Relaxed structures from a DFT study of Ni on Al's site at the antiphase boundary on (110) in RuAl (Pm-3m)

They can include metastable forms and reference structures, such as a clean host or a free molecule. Learned potentials proposed many of the starting structures, and made any amorphous part.

A guest at one site (Al65NiRu66), relaxed in r2SCAN:
132
Lattice="0 8.4377 0 -8.9495 0 0 -1.4916 0.5593 23.3739" pbc="T T T"
Ru -8.938 1.817 0.947
Ru -5.959 1.816 0.947
Ru -2.974 1.817 0.949
Al -7.449 3.927 0.949
Al -4.469 3.927 0.948
Al -1.481 3.927 0.948
Ru -8.939 6.037 0.948
Ru -5.959 6.037 0.948
Ru -2.975 6.035 0.949
Al -7.449 8.146 0.952
Al -4.466 8.146 0.953
Al -1.483 8.146 0.953
Al -7.447 1.829 3.065
Al -4.468 1.823 3.06
Al -1.478 1.824 3.059
Ru -8.94 3.934 3.06
Ru -5.952 3.935 3.061
Ru -2.973 3.934 3.057
Al -7.448 6.04 3.068
Al -4.467 6.046 3.06
Al -1.478 6.045 3.06
Ru -8.937 8.153 3.065
Ru -5.958 8.153 3.065
Ru -2.972 8.153 3.067
Ru -8.941 1.823 5.173
Ru -5.953 1.824 5.174
Ru -2.971 1.827 5.161
Al -7.447 3.939 5.172
Al -4.468 3.938 5.171
Al -1.478 3.938 5.169
Ru -8.942 6.054 5.175
Ru -5.951 6.055 5.176
Ru -2.972 6.054 5.163
Al -7.447 8.157 5.19
Al -4.475 8.158 5.193
Al -1.472 8.157 5.194
Al -4.46 1.817 7.249
Al -1.486 1.816 7.249
Al -7.449 1.839 7.25
Ru -8.946 3.935 7.301
Ru -5.95 3.935 7.301
Ru -2.972 3.936 7.284
Al -7.449 6.022 7.254
Al -4.465 6.051 7.255
Al -1.482 6.052 7.255
Ru -2.975 8.149 7.295
Ru -8.888 8.157 7.371
Ru -6.009 8.156 7.372
Al -7.448 3.978 9.331
Al -4.461 3.979 9.326
Al -1.486 3.977 9.328
Al -4.464 8.189 9.342
Al -1.479 8.191 9.342
Ru -8.933 1.845 9.438
Ru -5.962 1.842 9.438
Ru -2.974 1.845 9.462
Ru -8.916 6.096 9.462
Ru -5.985 6.099 9.464
Ru -2.972 6.06 9.468
Ni -7.448 8.191 9.516
Ru -7.452 2.348 11.543
Ru -4.49 2.342 11.548
Ru -1.469 2.343 11.55
Ru -7.452 6.548 11.581
Ru -4.472 6.567 11.566
Ru -1.485 6.566 11.566
Al -8.935 4.449 11.723
Al -5.973 4.45 11.723
Al -2.978 4.437 11.723
Al -8.918 8.647 11.683
Al -5.99 8.646 11.683
Al -2.979 8.669 11.724
Ru -7.453 8.691 13.748
Ru -4.478 8.695 13.744
Ru -1.478 8.694 13.744
Al -8.943 2.362 13.778
Al -5.964 2.363 13.778
Al -2.978 2.361 13.773
Ru -7.453 4.462 13.764
Ru -4.47 4.471 13.754
Ru -1.487 4.471 13.755
Al -8.943 6.578 13.787
Al -5.963 6.578 13.787
Al -2.978 6.588 13.782
Ru -7.455 2.357 15.88
Ru -4.471 2.359 15.876
Ru -1.488 2.359 15.876
Al -8.946 4.471 15.878
Al -5.962 4.471 15.878
Al -2.979 4.471 15.874
Ru -7.454 6.58 15.881
Ru -4.47 6.579 15.879
Ru -1.49 6.579 15.879
Al -8.947 8.689 15.871
Al -5.962 8.689 15.871
Al -2.98 8.691 15.864
Al -8.947 2.365 17.986
Al -5.961 2.365 17.986
Al -2.98 2.365 17.984
Ru -7.454 4.476 17.993
Ru -4.47 4.475 17.992
Ru -1.488 4.475 17.992
Al -8.946 6.584 17.986
Al -5.961 6.584 17.986
Al -2.98 6.585 17.987
Ru -7.455 8.694 17.991
Ru -4.471 8.694 17.99
Ru -1.489 8.694 17.989
Ru -7.453 2.372 20.1
Ru -4.47 2.372 20.101
Ru -1.487 2.372 20.1
Al -8.945 4.481 20.102
Al -5.96 4.481 20.103
Al -2.978 4.481 20.103
Ru -7.454 6.591 20.1
Ru -4.47 6.592 20.101
Ru -1.487 6.592 20.1
Al -8.945 8.7 20.102
Al -5.961 8.7 20.103
Al -2.978 8.7 20.102
Al -8.943 2.374 22.21
Al -5.96 2.374 22.211
Al -2.976 2.374 22.212
Ru -7.451 4.484 22.211
Ru -4.468 4.484 22.213
Ru -1.485 4.483 22.212
Al -8.943 6.593 22.21
Al -5.96 6.593 22.211
Al -2.976 6.593 22.212
Ru -7.452 8.703 22.213
Ru -4.468 8.703 22.215
Ru -1.486 8.703 22.213

A guest at one site (Al65NiRu66), relaxed in r2SCAN:
132
Lattice="0 8.4377 0 -8.9495 0 0 -1.4916 0.5593 23.3739" pbc="T T T"
Ru -8.938 1.814 0.949
Ru -5.959 1.814 0.948
Ru -2.973 1.814 0.944
Al -4.466 3.923 0.948
Al -1.482 3.924 0.948
Ru -2.974 6.032 0.95
Al -4.466 8.144 0.947
Al -1.483 8.144 0.948
Al -7.449 3.926 0.952
Ru -8.941 6.033 0.953
Ru -5.955 6.032 0.953
Al -7.449 8.141 0.952
Al -7.448 1.817 3.068
Al -4.464 1.817 3.054
Al -1.483 1.817 3.055
Ru -8.941 3.919 3.062
Ru -5.953 3.92 3.061
Ru -2.973 3.927 3.056
Al -7.448 6.036 3.064
Al -4.47 6.036 3.064
Al -1.476 6.036 3.062
Ru -2.973 8.144 3.056
Ru -8.942 8.151 3.06
Ru -5.953 8.152 3.059
Ru -8.918 1.815 5.205
Ru -5.979 1.816 5.203
Ru -2.974 1.817 5.156
Al -7.448 3.931 5.164
Al -4.468 3.921 5.169
Al -1.48 3.919 5.169
Ru -8.945 6.036 5.179
Ru -5.952 6.036 5.177
Ru -2.971 6.036 5.162
Al -7.447 8.135 5.16
Al -4.467 8.145 5.168
Al -1.481 8.147 5.168
Ni -7.449 1.81 7.271
Al -4.46 1.809 7.261
Al -1.49 1.808 7.262
Ru -8.926 3.893 7.279
Ru -5.973 3.894 7.28
Ru -2.976 3.926 7.283
Al -7.449 6.025 7.256
Al -4.46 6.027 7.257
Al -1.49 6.026 7.259
Ru -2.975 8.131 7.283
Ru -8.922 8.164 7.278
Ru -5.977 8.166 7.281
Al -7.448 3.939 9.318
Al -4.467 3.95 9.314
Al -1.479 3.95 9.316
Al -7.448 8.184 9.32
Al -4.467 8.169 9.315
Al -1.479 8.169 9.314
Ru -8.936 1.822 9.455
Ru -5.958 1.822 9.458
Ru -2.971 1.828 9.479
Ru -8.94 6.05 9.459
Ru -5.956 6.049 9.458
Ru -2.973 6.048 9.473
Ru -7.455 2.365 11.562
Ru -4.473 2.359 11.569
Ru -1.488 2.361 11.571
Ru -7.454 6.579 11.558
Ru -4.473 6.577 11.565
Ru -1.486 6.576 11.567
Al -8.945 4.455 11.729
Al -5.964 4.455 11.727
Al -2.979 4.455 11.728
Al -8.947 8.681 11.723
Al -5.963 8.68 11.722
Al -2.978 8.672 11.727
Al -8.943 2.382 13.787
Al -5.963 2.382 13.788
Al -2.978 2.382 13.789
Ru -7.452 4.491 13.765
Ru -4.47 4.491 13.763
Ru -1.486 4.491 13.765
Al -8.943 6.601 13.788
Al -5.962 6.602 13.786
Al -2.978 6.601 13.789
Ru -7.452 8.709 13.761
Ru -4.469 8.709 13.761
Ru -1.486 8.708 13.763
Ru -7.454 2.373 15.886
Ru -4.47 2.372 15.885
Ru -1.487 2.373 15.885
Al -8.945 4.485 15.882
Al -5.961 4.484 15.883
Al -2.979 4.485 15.883
Ru -7.453 6.592 15.886
Ru -4.471 6.593 15.884
Ru -1.486 6.592 15.886
Al -8.944 8.704 15.881
Al -5.962 8.704 15.881
Al -2.979 8.703 15.882
Al -8.945 2.375 17.991
Al -5.962 2.375 17.991
Al -2.979 2.375 17.991
Ru -7.454 4.486 17.997
Ru -4.471 4.485 17.998
Ru -1.487 4.486 17.997
Al -8.945 6.594 17.992
Al -5.96 6.594 17.992
Al -2.98 6.594 17.991
Ru -7.454 8.704 17.997
Ru -4.471 8.705 17.998
Ru -1.487 8.704 17.997
Ru -7.454 2.378 20.103
Ru -4.47 2.378 20.104
Ru -1.487 2.378 20.103
Al -8.944 4.486 20.106
Al -5.961 4.486 20.106
Al -2.978 4.486 20.105
Ru -7.453 6.598 20.104
Ru -4.47 6.597 20.106
Ru -1.487 6.597 20.104
Al -8.944 8.706 20.106
Al -5.961 8.706 20.106
Al -2.977 8.706 20.106
Al -8.942 2.375 22.213
Al -5.961 2.375 22.212
Al -2.974 2.375 22.212
Ru -7.451 4.485 22.213
Ru -4.468 4.485 22.214
Ru -1.484 4.484 22.213
Al -8.943 6.594 22.215
Al -5.96 6.594 22.216
Al -2.975 6.594 22.216
Ru -7.451 8.703 22.213
Ru -4.468 8.703 22.214
Ru -1.484 8.703 22.213

A guest at one site (Al65NiRu66), relaxed in r2SCAN:
132
Lattice="0 8.4377 0 -8.9495 0 0 -1.4916 0.5593 23.3739" pbc="T T T"
Ru -2.974 1.815 0.95
Al -4.472 3.924 0.95
Al -1.476 3.924 0.948
Ru -2.974 6.03 0.95
Al -4.462 8.142 0.94
Al -1.488 8.142 0.938
Ru -8.944 1.806 0.956
Ru -5.952 1.806 0.955
Al -7.45 3.924 0.954
Ru -8.944 6.04 0.955
Ru -5.953 6.039 0.955
Al -7.45 8.142 0.951
Ru -2.971 8.146 3.045
Al -7.448 1.827 3.055
Al -4.466 1.814 3.064
Al -1.481 1.814 3.064
Ru -8.947 3.927 3.069
Ru -5.948 3.927 3.067
Ru -2.972 3.927 3.051
Al -7.448 6.028 3.053
Al -4.467 6.041 3.063
Al -1.48 6.04 3.063
Ru -8.92 8.145 3.084
Ru -5.978 8.146 3.084
Ru -8.919 1.786 5.162
Ru -5.977 1.786 5.163
Ru -2.973 1.822 5.164
Al -7.448 3.926 5.159
Al -4.458 3.926 5.163
Al -1.49 3.927 5.164
Ru -2.975 6.036 5.164
Ru -8.919 6.07 5.16
Ru -5.976 6.07 5.161
Ni -7.449 8.148 5.155
Al -4.46 8.146 5.163
Al -1.488 8.145 5.164
Al -7.45 1.813 7.26
Al -4.467 1.812 7.253
Al -1.482 1.812 7.254
Ru -8.944 3.922 7.262
Ru -5.954 3.922 7.262
Ru -2.976 3.924 7.281
Al -7.449 6.032 7.258
Al -4.47 6.033 7.252
Al -1.48 6.032 7.252
Ru -8.931 8.144 7.252
Ru -5.968 8.145 7.251
Ru -2.975 8.14 7.289
Al -7.448 3.955 9.305
Al -4.471 3.954 9.312
Al -1.475 3.954 9.311
Al -7.448 8.171 9.306
Al -4.464 8.174 9.323
Al -1.483 8.174 9.324
Ru -8.939 1.828 9.469
Ru -5.956 1.827 9.469
Ru -2.972 1.835 9.474
Ru -2.973 6.049 9.473
Ru -8.941 6.055 9.469
Ru -5.955 6.055 9.468
Ru -7.453 2.358 11.567
Ru -4.47 2.358 11.571
Ru -1.488 2.357 11.571
Ru -7.453 6.575 11.57
Ru -4.471 6.578 11.57
Ru -1.488 6.579 11.57
Al -8.946 4.454 11.727
Al -5.963 4.454 11.726
Al -2.978 4.454 11.729
Al -8.944 8.673 11.73
Al -5.963 8.674 11.731
Al -2.979 8.674 11.733
Al -8.943 2.38 13.79
Al -5.961 2.38 13.79
Al -2.977 2.379 13.792
Ru -7.452 4.488 13.765
Ru -4.469 4.487 13.765
Ru -1.485 4.487 13.766
Al -8.943 6.598 13.791
Al -5.961 6.598 13.791
Al -2.978 6.598 13.792
Ru -7.452 8.706 13.767
Ru -4.469 8.706 13.769
Ru -1.485 8.706 13.768
Ru -7.454 2.371 15.888
Ru -4.47 2.371 15.888
Ru -1.486 2.371 15.888
Al -8.944 4.483 15.884
Al -5.96 4.482 15.884
Al -2.98 4.482 15.885
Ru -7.454 6.589 15.889
Ru -4.471 6.59 15.888
Ru -1.487 6.589 15.888
Al -8.945 8.701 15.885
Al -5.962 8.701 15.886
Al -2.977 8.701 15.886
Al -8.945 2.373 17.993
Al -5.962 2.373 17.993
Al -2.978 2.373 17.993
Ru -7.454 4.484 18
Ru -4.471 4.483 18.001
Ru -1.487 4.483 18
Al -8.946 6.593 17.993
Al -5.962 6.593 17.994
Al -2.978 6.592 17.993
Ru -7.455 8.702 17.998
Ru -4.471 8.702 18
Ru -1.487 8.703 17.999
Ru -7.454 2.377 20.106
Ru -4.47 2.377 20.106
Ru -1.486 2.377 20.106
Al -8.944 4.486 20.108
Al -5.962 4.485 20.11
Al -2.976 4.485 20.11
Ru -7.454 6.596 20.106
Ru -4.47 6.596 20.106
Ru -1.486 6.596 20.106
Al -8.944 8.704 20.106
Al -5.963 8.704 20.105
Al -2.976 8.704 20.105
Al -8.943 2.376 22.222
Al -5.959 2.374 22.215
Al -2.976 2.375 22.216
Ru -7.451 4.483 22.219
Ru -4.468 4.484 22.216
Ru -1.483 4.484 22.217
Al -8.943 6.592 22.221
Al -5.96 6.593 22.215
Al -2.976 6.593 22.216
Ru -7.453 8.703 22.213
Ru -4.468 8.702 22.208
Ru -1.483 8.703 22.212

A guest at one site (Al65NiRu66), relaxed in r2SCAN:
132
Lattice="0 8.4377 0 -8.9495 0 0 -1.4916 0.5593 23.3739" pbc="T T T"
Ru -8.921 1.781 0.945
Ru -5.977 1.781 0.946
Ru -2.974 1.817 0.946
Al -7.449 3.924 0.945
Al -4.459 3.923 0.943
Al -1.49 3.924 0.946
Ru -2.974 6.027 0.945
Ru -8.921 6.065 0.946
Ru -5.976 6.064 0.947
Ni -7.448 8.142 0.947
Al -4.46 8.143 0.944
Al -1.49 8.142 0.943
Ru -8.945 3.923 3.035
Ru -5.95 3.923 3.034
Ru -8.922 8.141 3.018
Ru -5.975 8.142 3.02
Al -7.449 1.822 3.059
Al -4.468 1.811 3.052
Al -1.48 1.812 3.051
Ru -2.975 3.923 3.051
Al -7.449 6.025 3.059
Al -4.466 6.037 3.052
Al -1.481 6.035 3.051
Ru -2.973 8.143 3.058
Ru -8.944 1.81 5.153
Ru -5.953 1.809 5.153
Ru -2.973 1.82 5.157
Al -7.448 3.925 5.154
Al -4.473 3.924 5.159
Al -1.476 3.924 5.158
Ru -8.944 6.044 5.153
Ru -5.952 6.045 5.153
Ru -2.972 6.033 5.158
Al -7.45 8.144 5.157
Al -4.459 8.143 5.171
Al -1.487 8.143 5.17
Al -7.449 1.809 7.248
Al -7.449 6.024 7.247
Al -4.466 1.807 7.254
Al -1.483 1.807 7.254
Ru -8.941 3.918 7.274
Ru -5.958 3.918 7.275
Ru -2.975 3.918 7.277
Al -4.466 6.027 7.254
Al -1.483 6.027 7.254
Ru -8.94 8.137 7.281
Ru -5.959 8.137 7.281
Ru -2.975 8.137 7.286
Al -7.448 3.951 9.313
Al -4.467 3.951 9.314
Al -1.481 3.951 9.313
Al -7.448 8.17 9.317
Al -4.467 8.169 9.319
Al -1.48 8.17 9.319
Ru -8.94 1.829 9.474
Ru -5.957 1.828 9.474
Ru -2.973 1.829 9.474
Ru -8.939 6.047 9.474
Ru -5.958 6.047 9.474
Ru -2.972 6.046 9.474
Ru -7.453 2.363 11.572
Ru -4.471 2.362 11.572
Ru -1.486 2.361 11.572
Ru -7.454 6.581 11.573
Ru -4.472 6.581 11.572
Ru -1.487 6.581 11.572
Al -8.945 4.458 11.731
Al -5.962 4.459 11.731
Al -2.979 4.458 11.731
Al -8.945 8.678 11.732
Al -5.962 8.678 11.731
Al -2.979 8.677 11.732
Al -8.944 2.383 13.793
Al -5.961 2.383 13.793
Al -2.978 2.383 13.793
Ru -7.453 4.491 13.77
Ru -4.469 4.491 13.77
Ru -1.486 4.491 13.769
Al -8.944 6.602 13.793
Al -5.961 6.602 13.793
Al -2.977 6.602 13.793
Ru -7.453 8.71 13.768
Ru -4.469 8.71 13.768
Ru -1.486 8.71 13.768
Ru -7.454 2.374 15.89
Ru -4.471 2.374 15.891
Ru -1.487 2.373 15.89
Al -8.945 4.486 15.888
Al -5.962 4.486 15.89
Al -2.977 4.486 15.89
Ru -7.454 6.593 15.89
Ru -4.471 6.593 15.891
Ru -1.487 6.593 15.89
Al -8.945 8.704 15.886
Al -5.963 8.704 15.885
Al -2.977 8.704 15.885
Al -8.945 2.376 18
Al -5.963 2.375 17.996
Al -2.978 2.376 17.996
Ru -7.454 4.486 18.006
Ru -4.47 4.486 18.004
Ru -1.486 4.486 18.005
Al -8.945 6.594 18
Al -5.962 6.595 17.996
Al -2.978 6.594 17.996
Ru -7.456 8.705 18
Ru -4.471 8.704 17.996
Ru -1.486 8.705 18
Ru -7.45 2.372 20.112
Ru -4.471 2.381 20.108
Ru -1.489 2.372 20.112
Al -8.945 4.487 20.117
Al -5.967 4.487 20.112
Al -2.971 4.487 20.111
Ru -7.45 6.604 20.112
Ru -4.471 6.595 20.107
Ru -1.489 6.604 20.113
Al -8.944 8.706 20.115
Al -5.959 8.706 20.101
Al -2.981 8.706 20.1
Al -8.942 2.381 22.21
Al -5.961 2.372 22.217
Al -2.974 2.371 22.217
Ru -7.444 4.484 22.229
Ru -4.466 4.484 22.211
Ru -1.491 4.484 22.23
Al -8.942 6.586 22.212
Al -5.961 6.596 22.217
Al -2.974 6.596 22.217
Ru -7.469 8.702 22.245
Ru -4.468 8.703 22.204
Ru -1.467 8.703 22.245

A guest at one site (Al65NiRu66), relaxed in r2SCAN:
132
Lattice="0 8.4377 0 -8.9495 0 0 -1.4916 0.5593 23.3739" pbc="T T T"
Ru -8.922 1.814 0.914
Ru -5.975 1.813 0.914
Al -7.45 3.93 0.946
Al -4.468 3.92 0.939
Al -1.482 3.921 0.938
Ru -8.946 6.031 0.93
Ru -5.951 6.031 0.928
Ru -2.975 6.032 0.946
Al -7.45 8.135 0.945
Al -4.469 8.146 0.938
Al -1.48 8.145 0.938
Ru -2.974 1.813 0.953
Al -7.449 1.816 3.05
Ru -8.943 3.918 3.043
Ru -5.954 3.917 3.043
Ru -2.972 3.926 3.046
Al -7.448 6.035 3.049
Ru -8.943 8.149 3.043
Ru -2.972 8.142 3.046
Ru -5.954 8.15 3.042
Al -4.461 1.815 3.064
Al -1.485 1.816 3.062
Al -4.471 6.035 3.052
Al -1.477 6.035 3.051
Ru -8.939 1.818 5.161
Ru -5.959 1.818 5.162
Ru -2.974 1.818 5.164
Al -7.449 3.927 5.156
Al -4.466 3.925 5.161
Al -1.483 3.925 5.162
Ru -8.941 6.037 5.154
Ru -5.957 6.037 5.155
Ru -2.974 6.037 5.156
Al -7.449 8.142 5.156
Al -4.466 8.144 5.16
Al -1.483 8.144 5.161
Al -7.45 1.809 7.257
Al -4.468 1.809 7.258
Al -1.482 1.809 7.258
Ru -8.941 3.921 7.28
Ru -5.959 3.92 7.28
Ru -2.975 3.919 7.28
Al -7.449 6.027 7.254
Al -4.467 6.027 7.253
Al -1.483 6.028 7.253
Ru -8.94 8.138 7.279
Ru -5.959 8.138 7.28
Ru -2.975 8.139 7.279
Al -7.448 3.953 9.317
Al -4.465 3.953 9.317
Al -1.481 3.953 9.318
Al -7.448 8.172 9.317
Al -4.465 8.171 9.317
Al -1.482 8.171 9.317
Ru -8.938 1.829 9.476
Ru -5.955 1.829 9.476
Ru -2.972 1.83 9.476
Ru -2.972 6.049 9.475
Ru -8.94 6.051 9.475
Ru -5.956 6.05 9.475
Ru -7.455 2.361 11.574
Ru -4.472 2.361 11.574
Ru -1.488 2.361 11.574
Ru -7.454 6.578 11.575
Ru -4.471 6.58 11.575
Ru -1.488 6.578 11.575
Al -8.946 4.457 11.733
Al -5.962 4.457 11.733
Al -2.979 4.457 11.732
Al -8.945 8.675 11.732
Al -5.963 8.675 11.732
Al -2.978 8.676 11.733
Al -8.943 2.381 13.793
Al -5.962 2.382 13.792
Al -2.976 2.382 13.792
Ru -7.453 4.49 13.77
Ru -4.469 4.49 13.77
Ru -1.485 4.49 13.77
Al -8.944 6.601 13.796
Al -5.961 6.601 13.797
Al -2.977 6.601 13.796
Ru -7.452 8.708 13.77
Ru -4.469 8.709 13.77
Ru -1.485 8.709 13.77
Ru -7.455 2.373 15.889
Ru -4.47 2.372 15.886
Ru -1.485 2.373 15.888
Al -8.945 4.486 15.894
Al -5.961 4.484 15.889
Al -2.978 4.484 15.89
Ru -7.452 6.591 15.895
Ru -4.47 6.591 15.894
Ru -1.487 6.591 15.895
Al -8.945 8.702 15.893
Al -5.961 8.703 15.888
Al -2.978 8.703 15.889
Al -8.944 2.375 18
Al -5.959 2.375 17.988
Al -2.982 2.375 17.986
Ru -7.45 4.479 18.007
Ru -4.471 4.486 18.004
Ru -1.49 4.478 18.008
Al -8.946 6.594 18.001
Al -5.967 6.594 17.999
Al -2.973 6.594 17.998
Ru -7.45 8.71 18.007
Ru -4.471 8.702 18.003
Ru -1.49 8.711 18.007
Ru -7.471 2.376 20.136
Ru -4.469 2.378 20.097
Ru -1.468 2.377 20.136
Al -8.943 4.493 20.104
Al -5.964 4.483 20.112
Al -2.975 4.483 20.112
Ru -7.447 6.597 20.12
Ru -4.468 6.596 20.104
Ru -1.493 6.597 20.121
Al -8.943 8.698 20.104
Al -5.962 8.707 20.112
Al -2.976 8.708 20.111
Ni -8.942 2.375 22.212
Al -5.953 2.375 22.212
Al -2.982 2.375 22.212
Ru -7.471 4.452 22.214
Ru -4.469 4.488 22.212
Ru -1.465 4.452 22.212
Al -8.942 6.594 22.212
Al -5.952 6.594 22.21
Al -2.983 6.594 22.213
Ru -7.471 8.736 22.212
Ru -4.467 8.699 22.212
Ru -1.465 8.736 22.21
